Relaxed crystal structures

Cr2MnFeAl2 (P4mm), relaxed in r2SCAN:
{"group": "P4mm", "cell": {"a": 2.962, "c": 9.349}, "sites": [["Cr", "1a", 0, 0, 0], ["Cr", "1a", 0, 0, 0.3427], ["Mn", "1b", 0.5, 0.5, 0.521], ["Fe", "1b", 0.5, 0.5, 0.849], ["Al", "1a", 0, 0, 0.6994], ["Al", "1b", 0.5, 0.5, 0.1687]]}

Cr2MnFeAl2 (P4mm), relaxed in r2SCAN:
{"group": "P4mm", "cell": {"a": 3.084, "c": 8.658}, "sites": [["Al", "1a", 0, 0, 0], ["Fe", "1b", 0.5, 0.5, 0.1559], ["Al", "1a", 0, 0, 0.3129], ["Mn", "1b", 0.5, 0.5, 0.4911], ["Cr", "1a", 0, 0, 0.6573], ["Cr", "1b", 0.5, 0.5, 0.8189]]}
